Relaxed structures from a DFT study of an O vacancy near the interface of SiO2 on Si(001)

They can include metastable forms and reference structures, such as a clean host or a free molecule. Learned potentials proposed many of the starting structures, and made any amorphous part.

A periodic cell (H12O171Si332, charge -1, net moment 1 μB), relaxed in HSE06:
515
Lattice="12.1738 12.1738 0 -12.1738 12.1738 0 -0.3008 0.1299 29.8115" pbc="T T T"
O 0.973 8.337 0.047
O 0.961 20.512 0.032
O 5.98 6.08 0.139
Si -2.807 11.26 0.141
Si 9.375 11.272 0.146
O 5.986 18.253 0.146
O -8.417 13.559 0.212
O 3.829 13.562 0.262
Si 2.468 8.948 0.432
Si 2.444 21.17 0.42
Si -0.143 3.976 0.511
O -1.74 10.122 0.528
O -1.745 22.286 0.519
Si 4.485 5.553 0.647
Si 2.283 13.088 0.584
Si -9.985 13.166 0.582
Si -4.695 6.606 0.725
Si -0.428 7.658 0.69
Si -5.05 10.567 0.662
Si 7.131 10.583 0.665
Si -6.937 14.082 0.691
Si 5.308 14.104 0.739
Si 4.494 17.738 0.659
Si -4.712 18.803 0.702
Si -0.45 19.864 0.661
Si -0.274 16.085 0.77
Si -2.477 3.335 0.91
Si -2.625 15.473 0.936
O -2.314 12.516 1.015
O 9.873 12.503 1.041
Si -9.884 11.024 1.698
Si 2.339 10.977 1.72
Si 3.514 7.332 1.846
Si 3.52 19.54 1.823
Si -6.085 12.255 1.931
Si 1.07 2.539 1.97
Si -0.055 5.8 1.969
Si -4.958 8.59 1.962
Si 7.206 8.601 1.96
Si -1.257 9.43 1.953
Si 6.13 12.264 1.965
Si 1.119 14.608 1.973
Si -0.071 18.052 2.008
Si -1.263 21.616 1.956
Si -3.721 4.951 2.062
Si -7.371 15.903 2.075
Si 4.83 15.925 2.098
Si -3.762 17.157 2.072
Si -2.523 13.576 2.243
Si 9.684 13.614 2.234
Si 0.523 10.415 3.192
Si -8.02 11.567 3.157
Si 4.188 11.563 3.174
Si 0.515 22.6 3.195
Si 2.899 3.147 3.329
Si 1.743 6.633 3.263
Si -6.847 8.017 3.254
Si 5.322 8.011 3.254
Si 2.924 15.322 3.333
Si 1.774 18.828 3.269
Si -1.897 5.578 3.397
Si -3.127 9.097 3.359
Si 9.04 9.101 3.356
Si -4.389 12.865 3.442
Si -5.546 16.456 3.416
Si 6.665 16.468 3.425
Si -1.923 17.739 3.411
Si -0.572 1.795 3.464
Si 7.833 12.882 3.453
Si -0.592 13.955 3.464
Si 1.13 8.541 4.554
Si -7.428 9.813 4.636
Si 4.756 9.803 4.649
Si -8.634 13.407 4.568
Si 3.55 13.4 4.577
Si 1.127 20.729 4.558
Si -1.293 3.69 4.691
Si 2.369 4.928 4.735
Si -6.177 6.184 4.651
Si 5.988 6.179 4.65
Si -3.739 10.968 4.679
Si 8.444 10.974 4.687
Si -0.047 12.111 4.739
Si -1.296 15.855 4.703
Si 2.368 17.101 4.732
Si -0.059 24.294 4.743
Si -2.521 7.344 4.781
Si -4.975 14.66 4.797
Si 7.21 14.665 4.805
Si -2.52 19.526 4.781
Si 0.52 4.311 6.05
Si -0.651 7.977 6.03
Si 2.929 9.156 5.983
Si -5.586 10.374 6.019
Si 6.598 10.371 6.023
Si -10.397 12.787 6.024
Si 1.781 12.789 6.028
Si -6.849 14.011 6.026
Si 5.336 14.014 6.03
Si 4.206 17.709 6.047
Si -0.648 20.152 6.033
Si 2.931 21.335 5.984
Si -3.098 3.086 6.083
Si 4.2 5.537 6.051
Si -4.376 6.746 6.072
Si -1.918 11.562 6.054
Si 10.26 11.558 6.065
Si -3.112 15.25 6.082
Si 0.522 16.487 6.052
Si -4.377 18.911 6.066
Si 1.142 2.461 7.368
Si -3.745 4.91 7.417
Si -0.072 6.139 7.394
Si 3.569 7.359 7.388
Si -4.976 8.566 7.416
Si 7.204 8.561 7.416
Si -1.296 9.761 7.423
Si -9.817 10.973 7.386
Si 2.357 10.968 7.385
Si -6.191 12.202 7.383
Si 5.985 12.199 7.384
Si -2.507 13.408 7.401
Si 9.668 13.412 7.401
Si 1.144 14.636 7.371
Si -7.398 15.855 7.384
Si 4.777 15.856 7.386
Si -3.746 17.08 7.416
Si -0.074 18.313 7.396
Si 3.567 19.532 7.384
Si -1.297 21.933 7.43
Si -0.679 1.863 8.742
Si 2.955 3.081 8.739
Si -1.903 5.528 8.748
Si 1.752 6.729 8.749
Si 4.171 11.577 8.749
Si -4.353 12.816 8.734
Si 7.823 12.817 8.734
Si -0.681 14.038 8.742
Si 2.957 15.257 8.741
Si -1.905 17.698 8.749
Si 1.752 18.903 8.749
Si -6.788 7.944 8.773
Si 5.389 7.942 8.774
Si -3.134 9.149 8.772
Si 0.528 10.401 8.759
Si -8.003 11.579 8.75
Si -5.575 16.448 8.758
Si 6.601 16.451 8.758
Si -3.133 21.317 8.777
Si 0.53 22.574 8.761
Si -1.277 3.697 10.101
Si 2.372 4.901 10.108
Si -2.538 7.309 10.131
Si 1.121 8.553 10.088
Si -7.392 9.771 10.116
Si 4.784 9.771 10.116
Si -3.74 11.002 10.097
Si 8.434 11.001 10.097
Si -12.251 12.234 10.114
Si -0.076 12.234 10.113
Si -8.614 13.425 10.09
Si 3.56 13.423 10.089
Si -4.942 14.637 10.111
Si 7.231 14.636 10.111
Si -1.278 15.87 10.104
Si 2.37 17.076 10.11
Si -6.188 18.268 10.131
Si 5.986 18.27 10.13
Si -2.54 19.478 10.136
Si 1.12 20.726 10.089
Si 2.946 9.141 11.437
Si -1.916 11.632 11.449
Si -6.784 14.024 11.442
Si 5.39 14.022 11.44
Si 2.944 21.315 11.437
Si -3.112 3.105 11.458
Si 0.567 4.277 11.465
Si 4.168 5.496 11.514
Si -4.359 6.678 11.502
Si -0.697 7.93 11.45
Si -5.565 10.401 11.456
Si 6.61 10.401 11.457
Si 10.258 11.63 11.45
Si -10.43 12.84 11.477
Si 1.743 12.841 11.477
Si -3.113 15.28 11.461
Si 0.566 16.452 11.468
Si 4.168 17.671 11.514
Si -4.361 18.85 11.505
Si -0.697 20.102 11.452
Si -0.034 6.103 12.796
Si 3.53 7.349 12.844
Si -4.987 8.551 12.773
Si 7.187 8.551 12.776
Si -1.341 9.772 12.755
Si -9.846 10.964 12.758
Si 2.33 10.965 12.758
Si -6.178 12.229 12.82
Si 5.997 12.228 12.82
Si -2.495 13.475 12.814
Si 9.679 13.475 12.813
Si -7.37 15.815 12.844
Si 4.803 15.813 12.84
Si -0.036 18.278 12.801
Si 3.529 19.524 12.842
Si -1.342 21.944 12.758
Si 1.185 2.487 12.886
Si -3.728 4.862 12.91
Si 1.184 14.661 12.887
Si -3.73 17.038 12.914
Si -6.801 7.981 14.146
Si -3.184 9.202 14.1
Si 8.988 9.201 14.105
Si 0.499 10.326 14.079
Si -8.037 11.557 14.115
Si 4.14 11.558 14.115
Si 0.5 22.498 14.08
Si -0.679 1.902 14.202
Si -1.814 5.507 14.172
Si 1.735 6.697 14.236
Si 5.372 7.981 14.151
Si -4.345 12.926 14.151
Si 7.828 12.926 14.152
Si -0.68 14.079 14.204
Si -1.819 17.686 14.177
Si 1.736 18.872 14.237
Si -9.126 15.19 14.281
Si 3.049 15.19 14.28
Si -5.598 16.401 14.274
Si 6.577 16.393 14.267
Si -2.452 7.403 15.406
Si -3.801 11.068 15.419
Si 8.372 11.069 15.421
Si -0.1 12.153 15.407
Si -2.455 19.58 15.419
Si -0.101 24.325 15.407
Si -6.198 6.162 15.465
Si 1.054 8.545 15.543
Si -7.4 9.787 15.524
Si 4.774 9.789 15.527
Si -6.196 18.344 15.479
Si 1.056 20.719 15.547
Si -1.247 3.711 15.628
Si 2.502 4.898 15.593
Si -8.587 13.273 15.615
Si 3.591 13.275 15.614
Si -1.251 15.89 15.629
Si 2.504 17.072 15.591
Si -5.026 14.568 15.738
Si 7.147 14.566 15.741
Si -4.229 6.59 16.615
Si -4.229 18.775 16.64
Si -5.733 10.927 16.749
Si -1.891 11.43 16.707
Si 10.283 11.431 16.709
Si -9.333 9.354 16.802
Si 2.836 9.356 16.799
Si 6.441 10.93 16.753
Si -10.4 12.271 16.796
Si 1.777 12.275 16.791
Si -3.284 3.558 16.875
Si 0.689 4.314 16.924
Si -0.923 8.454 16.863
Si -3.288 15.737 16.877
Si 0.687 16.495 16.918
Si -0.919 20.632 16.869
Si 4.308 5.579 17.002
Si -6.637 13.214 16.977
Si 5.533 13.215 16.988
Si 4.313 17.75 16.997
O -3.879 5.069 17.102
O -3.883 17.247 17.111
O -1.436 9.949 17.231
O -1.434 22.126 17.236
O -9.847 10.818 17.304
O 2.325 10.82 17.301
O 0.398 5.758 17.612
O 0.406 17.941 17.607
H -7.381 16.528 17.704
H 4.799 16.524 17.696
O -4.33 7.632 17.863
H -2.136 12.307 17.882
H 10.037 12.311 17.882
O -4.319 19.81 17.899
O 3.086 8.427 18.139
O -5.296 10.156 18.145
O 6.886 10.164 18.148
O 3.098 20.599 18.141
O 1.071 3.331 18.17
O -10.915 12.925 18.195
O 1.273 12.933 18.192
O 1.06 15.511 18.166
O -2.953 3.113 18.417
O -0.835 7.832 18.369
O -2.958 15.29 18.419
O -0.825 20.011 18.376
Si 4.158 7.308 18.639
Si 4.164 19.474 18.639
Si -0.475 6.34 18.835
Si -5.131 8.677 18.783
Si 7.037 8.69 18.8
Si -0.467 18.516 18.834
O 5.551 8.08 18.946
Si 1.591 2.076 19.039
O -1.813 5.467 18.988
O -6.615 8.065 18.962
Si 1.592 14.261 19.033
O -1.807 17.642 18.976
Si -7.558 13.485 19.187
Si 4.606 13.499 19.202
O -8.971 14.324 19.232
O 3.202 14.355 19.232
Si -2.508 4.145 19.592
Si -2.507 16.327 19.587
O -7.828 11.981 19.777
O 4.308 12.011 19.814
O 3.735 6.734 20.121
O 3.731 18.885 20.114
O 0.395 6.338 20.174
O -4.291 8.817 20.152
O 7.837 8.848 20.19
O -6.537 14.265 20.173
O 5.635 14.272 20.186
O 0.399 18.5 20.175
O 0.786 1.98 20.44
O -3.768 4.628 20.45
O 0.786 14.155 20.432
O -3.763 16.821 20.445
O -1.411 3.405 20.479
O -1.412 15.584 20.473
H -10.011 10.954 20.57
H 2.124 10.999 20.621
O -6.087 17.916 20.8
O 6.079 17.886 20.801
Si -8.694 11.378 21.035
H 2.409 7.941 21.063
O -3.416 11.134 21.102
Si 3.454 11.396 21.075
O -1.583 13.049 21.125
O -4.179 13.616 21.106
O 8.001 13.618 21.102
H 2.4 20.099 21.075
Si -0.633 2.198 21.183
O 8.752 11.14 21.175
O 10.596 13.048 21.151
Si -0.637 14.37 21.166
Si 4.718 6.378 21.381
Si 4.71 18.523 21.376
Si -4.905 4.906 21.534
Si -4.019 9.687 21.486
Si 8.126 9.697 21.537
Si -5.631 14.185 21.509
Si 6.55 14.179 21.516
Si -4.904 17.094 21.527
Si 0.537 6.956 21.654
O 1.712 8.056 21.714
O -7.949 10.125 21.736
O 4.21 10.123 21.72
Si -3.05 12.598 21.652
Si 9.127 12.616 21.688
Si 0.527 19.113 21.66
O 1.712 20.202 21.737
O -0.844 7.663 22.069
O -8.838 12.567 22.127
O -5.458 15.683 22.087
O 6.719 15.671 22.109
O -0.858 19.825 22.057
O -7.116 7.697 22.183
O 5.066 7.72 22.194
O -5.432 9.812 22.238
O 3.337 12.545 22.212
O 4.01 5.269 22.306
O 6.725 9.829 22.313
O 4 17.413 22.304
O -2.977 9.015 22.495
O -2.997 21.166 22.515
O 0.795 5.695 22.627
Si -6.897 9.246 22.577
Si 5.243 9.27 22.606
O 5.853 13.237 22.643
O -6.341 13.263 22.642
O 0.769 17.851 22.638
O -0.4 2.659 22.714
O -0.403 14.817 22.7
O -4.409 5.803 22.785
O -4.407 17.977 22.789
O -8.284 14.897 23.122
O -2.216 4.554 23.228
Si -1.792 8.228 23.229
Si -7.883 13.345 23.173
Si 4.332 13.313 23.221
O 3.917 14.865 23.18
O -2.213 16.723 23.207
Si -1.796 20.387 23.228
O -3.119 12.662 23.268
O 9.054 12.74 23.299
Si 3.881 4.26 23.563
Si 3.876 16.415 23.572
Si -1.178 15.661 23.841
Si -1.159 3.511 23.861
Si -3.231 5.632 23.882
Si -3.224 17.795 23.876
O -2.453 7.025 24.092
O -2.441 19.182 24.1
Si 1.088 5.327 24.163
O -0.922 9.142 24.246
O -7.054 9.389 24.185
O 5.006 9.423 24.206
Si 1.067 17.462 24.168
O -0.911 21.294 24.236
O 2.468 4.531 24.272
O 2.45 16.667 24.264
O -0.865 12.398 24.492
O -10.582 11.765 24.603
O 11.277 12.393 24.554
O -8.077 12.657 24.633
Si -2.32 13.08 24.6
Si 9.854 13.119 24.646
O -0.073 4.339 24.719
O 4.234 12.626 24.689
O -2.078 14.669 24.735
O -0.09 16.467 24.719
O -7.125 16.701 24.655
O 5.034 16.723 24.663
O -2.028 2.526 24.793
O 1.149 6.686 25.012
Si -9.059 11.375 24.998
O 1.696 11.977 24.986
O 1.126 18.805 25.04
O 4.821 7.056 25.15
O 4.78 19.243 25.218
O -3.793 5.113 25.293
O -3.767 17.263 25.29
Si -6.726 8.508 25.505
Si 5.446 8.508 25.475
Si -11.852 12.058 25.548
O 7.07 8.518 25.635
Si 0.224 12.132 25.639
O -5.114 8.459 25.72
Si 3.087 12.261 25.775
Si -0.986 21.52 25.848
Si 4.948 5.611 25.858
Si -1 9.35 25.86
O -3.111 12.606 25.902
O 9.022 12.666 25.927
Si 4.929 17.782 25.883
O -2.585 9.39 26.148
O -2.573 21.61 26.131
O -0.247 10.724 26.316
O -0.174 22.858 26.294
O 0.727 1.154 26.462
Si 1.132 7.353 26.482
O 2.267 8.504 26.53
Si 1.097 19.489 26.499
O -0.297 8.11 26.639
O -9.1 10.993 26.61
O 0.323 13.453 26.611
O -0.326 20.257 26.638
O 2.256 20.608 26.553
Si -4.092 9.258 26.696
Si 8.084 9.281 26.652
O 3.315 10.987 26.732
O -5.887 17.905 26.739
Si -4.424 5.078 26.776
O 3.688 5.224 26.761
O -4.703 10.751 26.841
O 2.914 13.544 26.753
Si -4.421 17.24 26.762
O 3.659 17.37 26.77
O 6.263 17.881 26.767
O 4.818 8.971 26.896
O -7.404 9.083 26.862
O 7.472 10.767 26.854
Si -3.884 12.096 27.206
Si 8.281 12.117 27.23
O -4.719 15.726 27.216
O 7.486 15.734 27.237
Si -8.928 9.502 27.25
Si 3.323 9.468 27.278
Si 1.568 14.064 27.497
O 1.85 3.477 27.588
O 1.398 6.164 27.559
O 1.357 18.313 27.597
Si 0.768 2.223 27.709
O 1.758 15.681 27.665
H -0.578 2.784 27.771
Si 2.488 4.963 27.81
O -3.461 5.921 27.768
O -4.882 13.216 27.775
O 7.287 13.225 27.83
Si 2.477 17.143 27.837
O -3.452 18.055 27.777
O -3.999 20.648 28.044
O -3.993 8.506 28.115
O -2.845 11.727 28.384
O 9.34 11.738 28.389
Si -4.906 14.689 28.433
Si 7.322 14.711 28.473
Si -3.426 7.16 28.846
O -9.202 9.459 28.843
Si -3.439 19.327 28.814
O 3.016 9.39 28.865
O 1.296 13.345 28.921
O -11.052 13.422 28.96
H -6.128 10.472 29.227
H 6.039 10.497 29.238
O -6.314 14.753 29.241
H -0.183 16.447 29.17
O 3.187 5.166 29.261
O 5.917 14.796 29.295
O 3.176 17.338 29.284
O -1.903 7.431 29.373
O -3.653 14.998 29.397
O 8.591 15.006 29.404
O -1.914 19.598 29.354
